Relaxed point defects in Co3CsO6 (P-31m)

Each is one defect in a periodic cell, named by the atoms that it adds and removes. Nearby atoms may have rearranged, and its site needn't be the most stable one. Unless it was free, the lattice is the bulk crystal's, which may come from another functional.

One O vacancy (Co24Cs8O47), relaxed in r2SCAN:
79
Lattice="-9.7088 8.4081 0 -9.7088 -8.4081 0 -9.7088 0 7.0444" pbc="T T T"
Co -12.203 -7.037 0.845
Co -9.775 -5.633 0.83
Co -12.209 -4.237 0.84
Co -7.348 -4.219 0.818
Co -14.655 -2.844 0.821
Co -9.79 -2.83 0.826
Co -4.927 -2.822 0.843
Co -17.074 -1.42 0.763
Co -12.226 -1.432 0.822
Co -7.361 -1.426 0.833
Co -19.491 -0.029 0.781
Co -14.649 -0.028 0.823
Co -9.795 -0.028 0.825
Co -4.927 -0.028 0.84
Co -17.074 1.363 0.763
Co -12.226 1.375 0.822
Co -7.361 1.369 0.833
Co -14.655 2.787 0.821
Co -9.79 2.773 0.826
Co -4.927 2.765 0.843
Co -12.209 4.18 0.84
Co -7.348 4.162 0.818
Co -9.775 5.577 0.83
Co -12.203 6.98 0.845
O -13.014 -5.651 1.79
O -15.444 -4.251 1.78
O -10.576 -4.235 1.779
O -17.869 -2.808 1.754
O -13.037 -2.82 1.772
O -8.18 -2.82 1.772
O -15.485 -1.436 1.766
O -10.609 -1.437 1.768
O -5.746 -1.432 1.783
O -13.03 -0.029 1.764
O -8.17 -0.028 1.773
O -3.295 -0.028 1.787
O -20.268 1.366 1.777
O -15.485 1.379 1.766
O -10.609 1.38 1.768
O -5.746 1.375 1.783
O -17.868 2.751 1.754
O -13.037 2.763 1.772
O -8.18 2.763 1.772
O -15.444 4.194 1.78
O -10.576 4.178 1.779
O -13.014 5.594 1.79
O -10.559 6.985 1.777
Cs -17.084 -4.197 4.338
Cs -9.785 -0.028 4.321
Cs -17.084 4.14 4.338
Cs -12.232 -4.212 4.359
Cs -24.357 -0.028 4.355
Cs -19.567 -0.028 4.387
Cs -14.584 -0.029 4.351
Cs -12.232 4.155 4.359
O -18.68 -7.052 6.916
O -21.102 -5.646 6.944
O -16.209 -5.559 6.882
O -23.54 -4.251 6.946
O -18.695 -4.231 6.924
O -21.115 -2.831 6.928
O -16.251 -2.805 6.934
O -23.547 -1.437 6.923
O -18.686 -1.435 6.923
O -13.813 -1.434 6.943
O -26.016 -0.028 6.918
O -21.132 -0.029 6.92
O -16.258 -0.028 6.933
O -11.412 -0.029 6.928
O -23.547 1.38 6.923
O -18.686 1.378 6.923
O -13.813 1.378 6.943
O -16.251 2.748 6.934
O -21.115 2.774 6.928
O -23.54 4.194 6.946
O -18.695 4.174 6.924
O -16.209 5.502 6.882
O -21.102 5.589 6.944
O -18.68 6.995 6.916
